Relaxed structures: P-4m2 AlInAs2(100) [zincblende (110)] on R-3m RbDyS2(10-14)

3 cells of AlInAs2(100) on 2 of RbDyS2(10-14), with [010] along [1-210]; the film is strained by +0.9% and −2.4% in the plane and +0.2% along its normal. The learned potential PET-MAD placed the film on the substrate, for up to three pairs of terminations. DFT then relaxed up to 6 Å on each side of the interface, with the rest of the substrate held and the rest of the film rigid, and the same atoms of each slab alone.

The interface (18 Al, 36 As, 14 Dy, 18 In, 14 Rb and 28 S atoms), relaxed in r2SCAN+rVV10:
128
Lattice="4.0413 0 0 0 17.852 0 0 0 57.6" pbc="T T F"
S 2.022 0.534 6.83
Rb 0.006 6.785 6.787
S 2.022 9.46 6.83
Rb 0.006 15.711 6.787
Dy 4.041 2.259 7.266
S 2.022 4.17 7.255
Dy 4.041 11.185 7.266
S 2.022 13.095 7.255
S 0 2.357 9.906
S 0 11.283 9.906
Dy 2.02 4.267 10.014
Rb 2.023 8.653 10.007
Dy 2.02 13.193 10.014
Rb 2.023 17.579 10.007
S 0 6.104 10.228
S 0 15.03 10.228
S 2.021 4.206 12.796
S 2.021 13.132 12.796
Rb 0 1.607 13.021
Dy 0 6.07 13.021
Rb 0 10.533 13.021
Dy 0 14.996 13.021
S 2.021 7.934 13.247
S 2.021 16.86 13.247
S 0 6.036 15.78
S 0 14.962 15.78
Rb 2.021 3.437 16.005
Dy 2.021 7.9 16.005
Rb 2.021 12.363 16.005
Dy 2.021 16.826 16.005
S 0 0.838 16.23
S 0 9.764 16.23
S 2.021 7.865 18.763
S 2.021 16.791 18.763
Dy 0 0.804 18.988
Rb 0 5.267 18.988
Dy 0 9.73 18.988
Rb 0 14.193 18.988
S 2.021 2.668 19.214
S 2.021 11.594 19.214
S 4.039 9.687 21.681
S 0 0.746 21.84
Dy 2.018 11.49 21.927
Rb 2.021 15.936 21.863
Dy 2.021 2.664 22.016
Rb 2.02 7.225 22.09
S 4.04 4.546 22.194
S 4.038 13.417 22.322
S 2.013 11.118 24.532
S 2.02 2.794 24.768
Dy 4.04 4.546 24.927
Rb 1.938 17.509 24.924
Dy 4.033 12.838 25.012
S 2.014 6.535 25.305
Rb 4.035 8.991 25.761
S 2.012 14.438 26.006
As 3.997 17.638 27.643
Al 2.01 6.375 27.669
As 4.028 11.729 27.727
As 4.03 5.067 27.791
Al 2.007 13.104 27.896
Al 1.977 0.886 28.411
As 2.003 8.247 29.557
In 4.024 9.968 29.678
In 4.015 16.018 29.788
As 1.995 14.419 29.951
In 4.014 4.021 30.096
As 1.993 2.438 30.198
Al 1.996 7.118 31.847
As 4.017 11.511 31.867
As 4.016 5.734 32.014
Al 1.996 12.948 31.952
As 4.018 17.492 31.965
Al 1.997 0.972 32.106
As 1.996 2.408 34.042
In 4.016 4.053 34.04
As 1.996 8.358 34.042
In 4.016 10.003 34.04
As 1.996 14.309 34.042
In 4.016 15.954 34.04
Al 1.998 1.074 36.117
As 4.019 5.646 36.116
Al 1.998 7.025 36.117
As 4.019 11.596 36.116
Al 1.998 12.976 36.117
As 4.019 17.547 36.116
As 1.996 2.408 38.192
In 4.016 4.053 38.19
As 1.996 8.358 38.192
In 4.016 10.003 38.19
As 1.996 14.309 38.192
In 4.016 15.954 38.19
Al 1.998 1.074 40.267
As 4.019 5.646 40.266
Al 1.998 7.025 40.267
As 4.019 11.596 40.266
Al 1.998 12.976 40.267
As 4.019 17.547 40.266
As 1.996 2.408 42.342
In 4.016 4.053 42.341
As 1.996 8.358 42.342
In 4.016 10.003 42.341
As 1.996 14.309 42.342
In 4.016 15.954 42.341
Al 1.998 1.074 44.417
As 4.019 5.646 44.416
Al 1.998 7.025 44.417
As 4.019 11.596 44.416
Al 1.998 12.976 44.417
As 4.019 17.547 44.416
As 2.001 2.379 46.507
In 4.021 4.034 46.46
As 2.001 8.33 46.507
In 4.021 9.985 46.46
As 2.001 14.281 46.507
In 4.021 15.936 46.46
Al 2.004 1.073 48.636
As 4.024 5.637 48.556
Al 2.004 7.023 48.636
As 4.024 11.588 48.556
Al 2.004 12.974 48.636
As 4.024 17.538 48.556
In 4.019 3.608 50.148
In 4.019 9.559 50.148
In 4.019 15.51 50.148
As 2 2.189 50.825
As 2 8.14 50.825
As 2 14.091 50.825

The strained slab of P-4m2 AlInAs2(100) [zincblende (110)] alone (18 Al, 36 As and 18 In atoms), relaxed in r2SCAN+rVV10:
72
Lattice="4.0413 0 0 0 17.852 0 0 0 38.4" pbc="T T F"
As 4.013 5.496 7.529
As 4.014 11.447 7.529
As 4.013 17.397 7.529
Al 1.993 0.651 8.315
Al 1.993 6.602 8.315
Al 1.993 12.553 8.314
In 4.015 4.079 9.773
In 4.015 10.03 9.773
In 4.015 15.98 9.773
As 1.994 2.433 9.968
As 1.994 8.384 9.967
As 1.994 14.334 9.968
As 4.015 5.601 11.948
As 4.015 11.552 11.948
As 4.015 17.503 11.948
Al 1.994 1.053 12.021
Al 1.994 7.004 12.02
Al 1.994 12.954 12.02
As 1.994 2.404 14.067
In 4.013 4.049 14.065
As 1.994 8.354 14.067
In 4.013 9.999 14.065
As 1.994 14.305 14.067
In 4.013 15.95 14.065
Al 1.995 1.07 16.142
As 4.016 5.641 16.141
Al 1.995 7.021 16.142
As 4.016 11.592 16.141
Al 1.995 12.971 16.142
As 4.016 17.543 16.141
As 1.994 2.404 18.217
In 4.013 4.049 18.215
As 1.994 8.354 18.217
In 4.013 9.999 18.215
As 1.994 14.305 18.217
In 4.013 15.95 18.215
Al 1.995 1.07 20.292
As 4.016 5.641 20.291
Al 1.995 7.021 20.292
As 4.016 11.592 20.291
Al 1.995 12.971 20.292
As 4.016 17.543 20.291
As 1.994 2.404 22.367
In 4.013 4.049 22.366
As 1.994 8.354 22.367
In 4.013 9.999 22.366
As 1.994 14.305 22.367
In 4.013 15.95 22.366
Al 1.995 1.07 24.442
As 4.016 5.641 24.441
Al 1.995 7.021 24.442
As 4.016 11.592 24.441
Al 1.995 12.971 24.442
As 4.016 17.543 24.441
As 1.999 2.375 26.532
In 4.018 4.03 26.485
As 1.999 8.326 26.532
In 4.018 9.981 26.485
As 1.999 14.277 26.532
In 4.018 15.931 26.485
As 4.022 5.633 28.581
As 4.022 11.584 28.581
As 4.022 17.534 28.581
Al 2.002 1.068 28.661
Al 2.002 7.019 28.661
Al 2.002 12.97 28.661
In 4.017 3.604 30.173
In 4.017 9.555 30.173
In 4.017 15.506 30.173
As 1.998 2.185 30.85
As 1.998 8.136 30.85
As 1.998 14.087 30.85

The interface (18 Al, 36 As, 14 Dy, 18 In, 14 Rb and 28 S atoms), relaxed in r2SCAN+rVV10:
128
Lattice="4.0413 0 0 0 17.852 0 0 0 57.6" pbc="T T F"
S 2.022 0.534 6.743
Rb 0.006 6.785 6.7
S 2.022 9.46 6.743
Rb 0.006 15.711 6.7
Dy 4.041 2.259 7.179
S 2.022 4.17 7.168
Dy 4.041 11.185 7.179
S 2.022 13.095 7.168
S 0 2.357 9.819
S 0 11.283 9.819
Dy 2.02 4.267 9.927
Rb 2.023 8.653 9.92
Dy 2.02 13.193 9.927
Rb 2.023 17.579 9.92
S 0 6.104 10.141
S 0 15.03 10.141
S 2.021 4.206 12.709
S 2.021 13.132 12.709
Rb 0 1.607 12.934
Dy 0 6.07 12.934
Rb 0 10.533 12.934
Dy 0 14.996 12.934
S 2.021 7.934 13.16
S 2.021 16.86 13.16
S 0 6.036 15.693
S 0 14.962 15.693
Rb 2.021 3.437 15.918
Dy 2.021 7.9 15.918
Rb 2.021 12.363 15.918
Dy 2.021 16.826 15.918
S 0 0.838 16.143
S 0 9.764 16.143
S 2.021 7.865 18.676
S 2.021 16.791 18.676
Dy 0 0.804 18.901
Rb 0 5.267 18.901
Dy 0 9.73 18.901
Rb 0 14.193 18.901
S 2.021 2.668 19.127
S 2.021 11.594 19.127
S 0.001 0.751 21.623
S 0 9.694 21.676
Dy 2.022 2.574 21.837
Rb 2.021 7.044 21.939
Dy 2.02 11.571 21.924
Rb 2.021 16.098 21.929
S 0.002 4.495 22.158
S 0 13.432 22.16
S 2.025 2.358 24.469
S 2.018 11.582 24.74
Rb 4.008 8.827 24.762
Dy 0.004 4.102 24.85
Dy 4.041 13.451 24.889
S 2.023 15.388 25.084
Rb 0.004 0.1 25.377
S 2.025 5.847 25.564
As 0.007 2.837 27.617
In 2.028 4.474 27.81
As 0.008 14.047 27.846
In 2.029 15.616 27.771
As 0.023 8.515 27.864
In 2.043 9.992 28.346
As 2.03 17.759 29.489
Al 0.009 1.395 29.613
As 2.035 5.944 29.942
Al 0.015 7.302 29.965
As 2.032 11.859 30.071
Al 0.011 13.203 30.077
In 2.032 16.338 31.793
As 0.012 2.562 31.862
In 2.033 4.235 31.933
As 0.013 8.602 32.025
In 2.034 10.187 32.045
As 0.012 14.677 32.009
Al 0.012 1.309 34.021
As 2.034 5.88 34.02
Al 0.012 7.26 34.021
As 2.034 11.831 34.02
Al 0.012 13.21 34.021
As 2.034 17.782 34.02
As 0.011 2.643 36.096
In 2.03 4.288 36.095
As 0.011 8.593 36.096
In 2.03 10.238 36.095
As 0.011 14.544 36.096
In 2.03 16.189 36.095
Al 0.012 1.309 38.172
As 2.034 5.88 38.17
Al 0.012 7.26 38.172
As 2.034 11.831 38.17
Al 0.012 13.21 38.172
As 2.034 17.782 38.17
As 0.011 2.643 40.247
In 2.03 4.288 40.245
As 0.011 8.593 40.247
In 2.03 10.238 40.245
As 0.011 14.544 40.247
In 2.03 16.189 40.245
Al 0.012 1.309 42.322
As 2.034 5.88 42.32
Al 0.012 7.26 42.322
As 2.034 11.831 42.32
Al 0.012 13.21 42.322
As 2.034 17.782 42.32
As 0.011 2.643 44.397
In 2.03 4.288 44.395
As 0.011 8.593 44.397
In 2.03 10.238 44.395
As 0.011 14.544 44.397
In 2.03 16.189 44.395
Al 0.013 1.289 46.442
Al 0.013 7.24 46.442
Al 0.013 13.19 46.442
As 2.034 5.847 46.503
As 2.034 11.797 46.503
As 2.034 17.748 46.503
As 0.018 2.668 48.484
As 0.018 8.619 48.484
As 0.018 14.569 48.484
In 2.04 4.316 48.677
In 2.04 10.267 48.677
In 2.04 16.218 48.677
Al 0.011 0.901 50.145
Al 0.011 6.852 50.145
Al 0.011 12.802 50.145
As 2.033 5.747 50.912
As 2.033 11.698 50.912
As 2.033 17.648 50.912

The strained slab of P-4m2 AlInAs2(100) [zincblende (110)] alone (18 Al, 36 As and 18 In atoms), relaxed in r2SCAN+rVV10:
72
Lattice="4.0413 0 0 0 17.852 0 0 0 38.4" pbc="T T F"
As 0.009 2.431 7.553
As 0.009 8.382 7.551
As 0.009 14.332 7.551
In 2.03 3.849 8.225
In 2.032 9.8 8.223
In 2.03 15.75 8.222
Al 0.011 1.315 9.743
Al 0.013 7.266 9.742
Al 0.013 13.216 9.74
As 2.033 5.879 9.815
As 2.032 11.829 9.813
As 2.031 17.779 9.813
As 0.015 2.622 11.871
In 2.037 4.278 11.911
As 0.015 8.574 11.873
In 2.036 10.229 11.91
As 0.014 14.523 11.871
In 2.036 16.179 11.911
Al 0.011 1.313 13.959
As 2.032 5.885 13.957
Al 0.011 7.264 13.959
As 2.032 11.835 13.957
Al 0.011 13.215 13.959
As 2.032 17.786 13.957
As 0.009 2.647 16.034
In 2.029 4.292 16.032
As 0.009 8.597 16.034
In 2.029 10.242 16.032
As 0.009 14.548 16.034
In 2.029 16.193 16.032
Al 0.011 1.313 18.109
As 2.032 5.885 18.107
Al 0.011 7.264 18.109
As 2.032 11.835 18.107
Al 0.011 13.215 18.109
As 2.032 17.786 18.107
As 0.009 2.647 20.184
In 2.029 4.292 20.182
As 0.009 8.597 20.184
In 2.029 10.242 20.182
As 0.009 14.548 20.184
In 2.029 16.193 20.182
Al 0.011 1.313 22.259
As 2.032 5.885 22.258
Al 0.011 7.264 22.259
As 2.032 11.835 22.258
Al 0.011 13.215 22.259
As 2.032 17.786 22.258
As 0.009 2.647 24.334
In 2.029 4.292 24.332
As 0.009 8.597 24.334
In 2.029 10.242 24.332
As 0.009 14.548 24.334
In 2.029 16.193 24.332
Al 0.011 1.293 26.38
As 2.033 5.851 26.441
Al 0.011 7.244 26.38
As 2.033 11.801 26.441
Al 0.011 13.195 26.38
As 2.033 17.752 26.441
As 0.016 2.672 28.422
As 0.016 8.623 28.422
As 0.016 14.573 28.422
In 2.038 4.321 28.615
In 2.038 10.271 28.615
In 2.038 16.222 28.615
Al 0.009 0.905 30.082
Al 0.009 6.856 30.082
Al 0.009 12.806 30.082
As 2.032 5.751 30.849
As 2.032 11.702 30.849
As 2.032 17.652 30.849
